Relaxed structures from a DFT study of an O vacancy near the interface of amorphous HfO2 on amorphous InGaZn4O7

They can include metastable forms and reference structures, such as a clean host or a free molecule. Learned potentials proposed many of the starting structures, and made any amorphous part.

A periodic cell (Ga22Hf80In22O313Zn88), relaxed in HSE06:
525
Lattice="11 11 0 -11 11 0 0 0 26.5684" pbc="T T T"
O -6.595 8.623 0.1
O 4.405 8.623 0.097
O -0.046 7.117 0.547
O -0.046 18.116 0.547
O 2.957 6.487 0.636
O 2.958 17.487 0.636
In 1.47 2.526 0.844
O -4.21 8.974 0.891
O 6.79 8.975 0.884
O -1.278 9.498 0.884
In 1.467 13.521 0.851
O -1.277 20.499 0.881
Zn 0.161 10.795 1.046
Zn 0.162 21.795 1.044
Zn -3.658 7.101 1.094
Zn -3.656 18.103 1.094
O -4.831 5.543 1.308
O -4.831 16.547 1.311
Zn -8.137 8.386 1.378
Zn 2.86 8.387 1.372
Zn -5.099 12.803 1.418
Zn 5.894 12.799 1.417
O 1.305 4.488 1.465
O -9.13 9.979 1.476
O 1.867 9.977 1.482
In 7.994 10.517 1.55
O -5.833 10.987 1.496
O 5.159 10.983 1.497
O 1.306 15.486 1.466
In -3.006 10.517 1.555
Zn 4.411 6.016 1.939
Zn 4.411 17.012 1.938
O -0.134 1.592 2.013
O -0.137 12.589 2.023
Zn -0.826 7.918 2.183
Zn -7.673 11.081 2.15
Zn 3.322 11.075 2.165
Zn -0.829 18.915 2.182
O -3.189 12.435 2.284
O 7.814 12.436 2.275
Zn -5.448 9.177 2.462
Zn 5.554 9.176 2.452
O -8.378 12.878 2.472
O 2.616 12.873 2.482
O -5.616 14.24 2.586
O 5.381 14.233 2.588
O -2.114 4.117 2.686
Zn -4.095 4.366 2.698
O -2.117 15.116 2.699
Zn -4.095 15.373 2.705
Ga -1.701 2.359 2.757
O -2.57 7.235 2.778
O -6.744 7.828 2.812
O 4.255 7.834 2.812
Ga -1.703 13.357 2.769
O -2.572 18.235 2.78
Zn 1.475 5.184 3.217
Zn 1.472 16.177 3.221
O 3.454 5.461 3.621
O -3.942 9.957 3.564
O 7.056 9.957 3.557
O 3.454 16.454 3.618
Zn 0.983 1.854 3.715
O 0.109 6.501 3.67
Zn 0.98 12.848 3.73
In -7.271 14.225 3.737
In 3.726 14.219 3.741
O 0.104 17.493 3.671
O -0.732 9.16 3.93
O -0.73 20.156 3.924
O -7.011 10.569 3.997
O 3.976 10.57 4.013
In -1.967 5.693 4.123
In -1.97 16.696 4.132
O 1.727 3.539 4.437
Zn -2.792 8.644 4.395
Zn 8.206 8.65 4.4
Zn -5.217 11.221 4.394
Zn 5.775 11.212 4.392
O 1.722 14.537 4.442
O -1.045 1.869 4.492
Ga 3.694 7.132 4.499
O -1.049 12.868 4.504
Ga 3.69 18.122 4.5
O -3.925 4.87 4.62
O 2.204 8.336 4.619
O -3.93 15.878 4.63
O 2.201 19.332 4.599
Zn -0.869 10.929 4.735
Zn 10.133 10.931 4.713
Ga 0.408 7.937 4.789
Ga 0.408 18.931 4.785
O -5.996 13.077 5.038
O 4.997 13.072 5.043
O -9.724 11.303 5.088
O 1.27 11.304 5.115
Ga -8.264 10.032 5.16
Ga 2.733 10.036 5.189
Zn -4.654 14.369 5.505
Zn 6.344 14.364 5.496
O -2.735 7.182 5.664
O -5.948 7.404 5.678
O 5.049 7.406 5.688
O -2.738 18.187 5.67
Zn 1.007 4.652 5.936
O -0.987 4.939 5.858
Zn 1.005 15.649 5.944
O -0.994 15.94 5.869
Zn -1.459 3.044 6.091
Zn -4.488 6.141 6.076
O -2.089 10.437 6.147
O 8.903 10.435 6.119
Zn -1.456 14.042 6.105
Zn -4.491 17.147 6.094
O 2.269 6.021 6.42
O -4.983 10.864 6.383
O 6.013 10.851 6.377
O 2.277 17.023 6.402
O 0.048 7.927 6.581
O 0.049 18.919 6.576
Ga 1.178 1.33 6.651
Ga 1.173 12.33 6.681
O 7.752 13.417 6.741
Zn -5.646 8.995 6.754
Zn 5.345 8.991 6.773
Zn -6.341 12.304 6.769
Zn 4.654 12.288 6.772
O -3.25 13.422 6.759
O 0.425 2.956 6.935
O -7.672 9.555 6.862
O 3.326 9.556 6.893
Ga 7.676 11.509 6.949
O 0.424 13.962 6.947
O -5.656 15.517 6.909
O 5.354 15.518 6.9
Ga -3.318 11.512 6.965
In -1.546 6.555 7.318
In -1.557 17.551 7.328
Zn -0.826 9.556 7.392
O 2.841 12.145 7.435
O -8.158 12.152 7.412
Zn -0.838 20.55 7.356
Zn 3.68 5.272 7.512
Zn 3.684 16.262 7.498
Zn 1.9 7.557 7.64
Zn 1.904 18.543 7.633
O 0.156 0.239 7.726
O 0.14 11.258 7.76
O -3.355 5.498 7.979
O -3.386 16.53 8.002
O -4.654 8.335 8.344
O 6.332 8.336 8.37
Ga -8.344 10.429 8.445
In 6.575 14.639 8.424
In -4.427 14.659 8.432
Ga 2.65 10.437 8.484
O -5.769 13.023 8.511
O 5.245 13.005 8.501
Zn 0.636 3.871 8.726
O -0.317 5.565 8.732
Zn 0.63 14.873 8.749
O -0.329 16.569 8.746
O -1.617 19.378 8.748
O -1.613 8.372 8.77
O -3.312 11.249 8.777
O 7.703 11.251 8.755
O 3.494 6.88 8.897
O 1.465 9.046 8.86
O 2.6 15.112 8.922
O 3.501 17.862 8.894
O 1.483 20.033 8.851
O 2.595 4.124 8.955
Zn -7.693 13.328 9.204
Zn 3.318 13.325 9.217
Zn -6.361 8.334 9.448
Ga 0.261 0.89 9.453
Zn 4.627 8.348 9.481
Ga 0.242 11.912 9.49
In -4.241 6.423 9.589
O -6.801 10.231 9.555
O 4.19 10.242 9.611
Zn -5.259 11.502 9.572
Zn 5.738 11.527 9.63
In -4.268 17.444 9.638
O -0.287 2.559 9.83
In -3.306 9.323 9.812
In 7.696 9.332 9.798
O -8.941 11.726 9.827
O 2.045 11.741 9.856
O -0.305 13.58 9.856
O 5.368 15.867 10.026
O -5.662 15.887 10.054
In -0.067 8.937 10.325
In -0.072 19.91 10.282
O 10.13 10.845 10.391
O -0.884 10.855 10.422
Zn 8.269 12.343 10.431
O -3.649 14.133 10.407
O 7.379 14.106 10.401
In 3.302 5.504 10.476
Ga -0.715 5.904 10.466
Zn -2.799 12.351 10.474
In 3.314 16.458 10.459
Ga -0.735 16.902 10.483
O -4.918 7.928 10.825
O -2.56 6.094 10.881
O 6.054 7.978 10.872
O -2.583 17.096 10.897
O 4.08 13.077 11.047
O 0.512 7.114 11.088
O -4.166 10.975 11.113
O 6.916 10.973 11.096
O -6.963 13.072 11.059
O 0.514 18.114 11.087
Zn -5.436 14.334 11.358
Zn 5.58 14.332 11.371
O -2.096 8.859 11.502
In -7.646 10.949 11.5
In 3.322 10.972 11.543
O -2.078 19.849 11.48
Zn -2.56 4.243 11.632
O -0.558 4.53 11.713
Zn -2.581 15.242 11.693
O -0.583 15.548 11.734
Zn -0.206 2.598 11.791
Zn -0.319 13.601 11.836
O -9.389 9.81 11.943
O 1.596 9.789 11.939
O 2.306 4.621 12.127
O 3.714 6.892 12.106
O 2.282 15.578 12.075
O 3.715 17.81 12.113
Zn 2.057 7.946 12.184
Zn 9.4 10.598 12.233
Zn 2.098 18.959 12.16
Zn -1.666 10.633 12.256
O -2.015 12.605 12.315
O 9.101 12.591 12.295
Zn -8.247 13.72 12.354
Zn 2.729 13.66 12.392
Zn -2.686 7.356 12.545
Ga -5.816 7.866 12.504
O -6.402 9.571 12.455
Zn -2.708 18.375 12.547
Ga 5.161 7.951 12.586
O 4.705 9.735 12.591
Zn -4.829 10.804 12.933
Zn 6.358 10.786 12.943
O 1.107 1.789 12.954
O 1.009 12.827 12.98
Zn 0.519 5.472 13.097
Zn 0.585 16.454 13.062
O -5.817 14.994 13.181
O 5.157 15.018 13.166
O -4.452 7.041 13.436
O 6.535 7.035 13.434
O -6.627 11.832 13.411
O 3.717 11.938 13.46
O -2.813 4.096 13.558
Zn 3.524 5.127 13.627
O -2.8 15.103 13.609
Zn 3.487 16.125 13.607
Zn -9.978 10.826 13.684
Zn 1.018 10.864 13.691
O 1.379 7.134 13.793
O 6.535 12.622 13.764
O 1.402 18.154 13.773
O -1.423 6.636 13.874
O -0.818 9.978 13.862
Ga -3.071 13.19 13.892
Ga 8.265 13.268 13.854
O -1.459 17.672 13.884
O -0.808 20.972 13.876
Zn -4.504 5.08 13.999
Zn -4.472 16.096 13.988
Zn -0.272 8.142 14.338
O 7.158 9.599 14.285
O -3.923 9.7 14.297
Zn -0.264 19.117 14.324
O -7.946 14.011 14.358
O 2.958 14.21 14.392
O -0.053 4.236 14.641
Zn 4.055 10.269 14.619
O -0.025 15.307 14.649
O 4.498 8.205 14.733
Zn -6.851 10.263 14.7
Hf 4.803 13.246 14.67
Hf -6.072 13.295 14.741
O -6.486 8.248 14.78
O 2.167 9.729 14.899
O -8.768 9.798 14.904
Hf 1.188 2.683 14.99
Hf 1.138 13.701 14.977
O 9.28 12.522 15.181
O -1.769 12.558 15.174
Hf -2.285 10.396 15.348
Hf -1.716 16.244 15.325
Hf -1.71 5.246 15.355
O 3.075 5.729 15.428
Hf 2.564 7.712 15.433
Hf 8.73 10.34 15.377
O 3.109 16.785 15.436
Hf 2.581 18.741 15.417
Hf -4.508 7.865 15.538
Hf 6.503 7.857 15.53
O -3.718 5.908 15.614
O -10.065 11.875 15.592
O 0.947 11.872 15.601
O -3.729 16.925 15.636
O 4.765 11.706 16.017
O 5.111 14.786 16.025
O -2.545 8.379 16.058
O -6.165 11.779 16.077
O -5.876 14.845 16.057
O 0.645 19.014 16.142
O -2.538 19.369 16.116
O -2.804 3.767 16.236
O 0.631 7.966 16.163
O -2.798 14.821 16.3
O 7.522 11.475 16.548
O -0.778 10.022 16.597
O -3.44 11.457 16.623
O -0.774 21.029 16.637
O 1.88 3.315 16.783
O 1.849 14.309 16.803
Hf -9.709 10.286 16.864
Hf 1.282 10.282 16.856
O -5.602 6.585 17.017
O 5.364 6.577 17.024
O -5.13 9.119 17.029
O 5.864 9.115 17.008
O -1.184 6.053 17.12
Hf 3.389 15.639 17.107
O -1.168 17.048 17.113
Hf 3.405 4.663 17.158
O -8.108 8.779 17.198
O 2.888 8.773 17.195
Hf -2.249 13.095 17.202
Hf 8.727 13.07 17.224
Hf -4.4 4.725 17.374
Hf -0.953 8.075 17.426
Hf -4.385 15.743 17.4
Hf -0.917 19.049 17.452
Hf -5.132 11.082 17.723
Hf 5.839 11.086 17.665
O -0.733 3.533 18.039
O -9.069 11.71 18.065
O 1.931 11.692 18.073
O -0.727 14.525 18.055
Hf -6.529 7.939 18.189
Hf 4.471 7.948 18.188
O -0.851 1.057 18.306
O 2.974 6.248 18.327
O -0.86 12.046 18.306
O -3.757 13.837 18.337
O 7.243 13.866 18.327
O 2.981 17.226 18.308
Hf 0.908 2.318 18.511
Hf 0.913 13.305 18.51
O -6.101 15.271 18.521
O 4.884 15.264 18.486
O 0.288 9.398 18.634
O 0.322 20.397 18.642
O -3.311 5.813 18.742
O -3.301 16.844 18.762
O -2.272 8.667 18.906
O -2.248 19.667 18.918
O -6.279 9.88 18.989
O 4.732 9.89 18.967
O 7.497 11.296 19.003
O -3.534 11.25 19.079
O 2.329 3.811 19.194
Hf -1.437 5.106 19.184
O -5.916 12.487 19.235
O 5.085 12.49 19.206
O 2.322 14.798 19.208
Hf -1.421 16.11 19.181
O 0.305 17.854 19.332
O 0.317 6.859 19.361
Hf -1.644 10.608 19.57
Hf 9.359 10.608 19.565
O -5.363 7.422 19.831
O 5.631 7.428 19.831
Hf 1.849 5.679 20.095
Hf -6.813 14.225 20.1
Hf 4.184 14.227 20.078
Hf 1.858 16.677 20.071
Hf -3.339 7.681 20.29
Hf 7.665 7.671 20.283
Hf -3.789 12.984 20.327
Hf 7.207 12.985 20.313
O -2.341 3.628 20.361
Hf 1.055 8.757 20.353
O -2.337 14.635 20.368
Hf 1.067 19.765 20.364
O 0.633 1.999 20.51
O 0.636 12.993 20.514
O 2.75 7.568 20.634
O -8.608 10.308 20.573
O 2.394 10.297 20.566
Hf -6.649 10.969 20.578
Hf 4.351 10.969 20.558
O 2.761 18.572 20.606
O -0.053 4.667 20.728
O -0.043 15.672 20.723
O 8.982 12.119 20.845
O -2.009 6.398 20.921
O -2.01 12.121 20.851
O -2.002 17.401 20.93
O -0.123 10.332 21.048
O -0.123 21.337 21.048
O -5.102 14.414 21.111
O 5.895 14.413 21.098
O 3.565 4.982 21.196
O -7.677 12.665 21.19
O 3.327 12.661 21.176
O 3.572 15.993 21.179
O -2.64 9.503 21.29
O 8.354 9.513 21.283
O 6.159 11.514 21.421
O -4.85 11.521 21.453
Hf -0.988 2.734 21.564
Hf -0.98 13.736 21.559
Hf -6.307 7.384 21.664
Hf 4.694 7.386 21.667
Hf -9.425 11.712 21.838
Hf 1.578 11.703 21.832
O -6.284 9.437 21.901
O 4.717 9.442 21.89
O -0.043 7.985 22.064
O 6.717 7.978 22.147
O -0.041 18.988 22.062
O -4.287 7.976 22.151
O 1.401 5.938 22.314
O 1.408 16.949 22.305
Hf -0.774 5.89 22.454
Hf -0.766 16.888 22.453
O -5.265 5.884 22.642
O 5.743 5.887 22.642
Hf -4.394 10.03 22.709
Hf 6.607 10.032 22.697
O -3.149 13.536 22.66
O 7.85 13.535 22.652
Hf -1.11 9.859 22.845
Hf -1.113 20.86 22.842
O -0.16 1.158 22.938
O -0.152 12.158 22.938
O 1.732 3.26 22.968
O -9.373 9.73 23.011
O 1.623 9.731 23.012
O 1.747 14.275 22.978
Hf -4.457 15.071 22.967
Hf 6.54 15.07 22.957
Hf 2.953 4.679 23.142
Hf 2.966 15.697 23.132
O -0.702 3.943 23.189
O -0.693 14.942 23.187
O -2.725 5.492 23.419
O 3.564 7.28 23.355
O -2.721 16.488 23.428
O 3.56 18.276 23.351
Hf 1.536 7.714 23.455
O 8.285 10.884 23.55
Hf 1.533 18.715 23.459
O -2.712 10.883 23.552
O -6.379 14.487 23.63
O 4.624 14.489 23.626
O -2.163 8.27 23.786
O -8.644 11.999 23.783
O 2.355 12.001 23.779
O -2.162 19.271 23.783
Hf -3.884 7.075 24.09
Hf -3.882 18.077 24.086
O -5.268 11.599 24.24
O 5.731 11.601 24.225
Hf 0.54 2.469 24.486
O -0.036 6.725 24.475
O -4.933 8.893 24.488
O 6.066 8.895 24.481
Hf 0.549 13.473 24.483
O -0.035 17.724 24.474
Hf -3.237 12.509 24.636
Hf 7.756 12.508 24.633
O -0.22 9.671 24.742
O -0.218 20.67 24.738
Hf 4.056 12.892 24.845
Zn -1.86 4.139 24.881
O 2.461 5.682 24.856
Hf -6.94 12.889 24.851
O 7.182 14.579 24.948
Zn -1.856 15.139 24.879
O 2.463 16.681 24.856
Hf -9.159 10.438 24.998
Hf 1.839 10.439 24.996
O -3.818 14.575 24.956
O -1.46 2.104 25.094
O -1.454 13.107 25.092
O -5.398 6.124 25.248
O 5.604 6.123 25.247
O 2.15 8.417 25.273
O 2.152 19.417 25.274
Hf 3.914 7.163 25.449
Hf -7.087 7.165 25.451
O 2.397 2.909 25.593
Hf -1.146 8.097 25.639
O 2.399 13.902 25.603
Hf -1.146 19.097 25.638
O -0.011 4.109 25.734
O -7.333 11.029 25.746
O 3.669 11.028 25.738
O -0.008 15.11 25.733
O -2.803 6.991 25.902
O -2.802 17.995 25.901
O 0.817 0.889 26.045
Hf -5.43 10.194 26.041
Hf 5.567 10.193 26.033
O 0.818 11.887 26.047
Zn -5.087 15.405 26.25
Zn 5.912 15.403 26.245
O -3.702 11.389 26.3
O 7.29 11.389 26.296
Hf 1.092 5.645 26.392
O -5.891 13.61 26.371
O 5.114 13.606 26.364
Hf 1.094 16.643 26.394
